Relaxed crystal structures

Tc3Os (P63/mmc), relaxed in r2SCAN:
{"group": "P6_3/mmc", "cell": {"a": 5.481, "c": 4.348}, "sites": [["Tc", "6h", 0.8337, 0.6674, 0.25], ["Os", "2c", "1/3", "2/3", 0.25]]}

LiOs2B (P63/mmc), relaxed in r2SCAN:
{"group": "P6_3/mmc", "cell": {"a": 2.738, "c": 15.181}, "sites": [["Os", "4f", "1/3", "2/3", 0.6507], ["Li", "2a", 0, 0, 0], ["B", "2c", "1/3", "2/3", 0.25]]}

LiOs2 (P-3m1), relaxed in r2SCAN:
{"group": "P-3m1", "cell": {"a": 2.701, "c": 6.799}, "sites": [["Li", "1a", 0, 0, 0], ["Os", "2d", "1/3", "2/3", 0.3474]]}

Li2OsIr3 (P63/mmc), relaxed in r2SCAN:
{"group": "P6_3/mmc", "cell": {"a": 2.69, "c": 26.395}, "sites": [["Os", "2a", 0, 0, 0], ["Ir", "4f", "1/3", "2/3", 0.0823], ["Li", "4e", 0, 0, 0.1682], ["Ir", "2c", "1/3", "2/3", 0.25]]}

LiOs (P-6m2), relaxed in r2SCAN:
{"group": "P-6m2", "cell": {"a": 2.618, "c": 4.58}, "sites": [["Li", "1a", 0, 0, 0], ["Os", "1d", "1/3", "2/3", 0.5]]}

OsZn5 (P63/mmc), relaxed in r2SCAN:
{"group": "P6_3/mmc", "cell": {"a": 2.755, "c": 25.574}, "sites": [["Os", "2c", "1/3", "2/3", 0.25], ["Zn", "4e", 0, 0, 0.1676], ["Zn", "4f", "1/3", "2/3", 0.0843], ["Zn", "2a", 0, 0, 0]]}

OsZn (P-6m2), relaxed in r2SCAN:
{"group": "P-6m2", "cell": {"a": 2.73, "c": 4.287}, "sites": [["Zn", "1a", 0, 0, 0], ["Os", "1d", "1/3", "2/3", 0.5]]}

LaOs3BeB (P63/mmc), relaxed in r2SCAN:
{"group": "P6_3/mmc", "cell": {"a": 5.604, "c": 6.316}, "sites": [["La", "2b", 0, 0, 0.25], ["Os", "6g", 0.5, 0, 0], ["B", "2c", "1/3", "2/3", 0.25], ["Be", "2d", "1/3", "2/3", 0.75]]}

Li4OsIr (P63/mmc), relaxed in r2SCAN:
{"group": "P6_3/mmc", "cell": {"a": 2.668, "c": 28.169}, "sites": [["Os", "2a", 0, 0, 0], ["Li", "4f", "1/3", "2/3", 0.0783], ["Li", "4e", 0, 0, 0.1752], ["Ir", "2c", "1/3", "2/3", 0.25]]}

Li2OsSi3 (P63/mmc), relaxed in r2SCAN:
{"group": "P6_3/mmc", "cell": {"a": 5.007, "c": 7.877}, "sites": [["Li", "4f", "1/3", "2/3", 0.551], ["Os", "2a", 0, 0, 0], ["Si", "6h", 0.1688, 0.3376, 0.25]]}

Li3OsIr2 (P63/mmc), relaxed in r2SCAN:
{"group": "P6_3/mmc", "cell": {"a": 2.638, "c": 26.635}, "sites": [["Os", "2a", 0, 0, 0], ["Li", "4f", "1/3", "2/3", 0.0858], ["Ir", "4e", 0, 0, 0.1679], ["Li", "2c", "1/3", "2/3", 0.25]]}
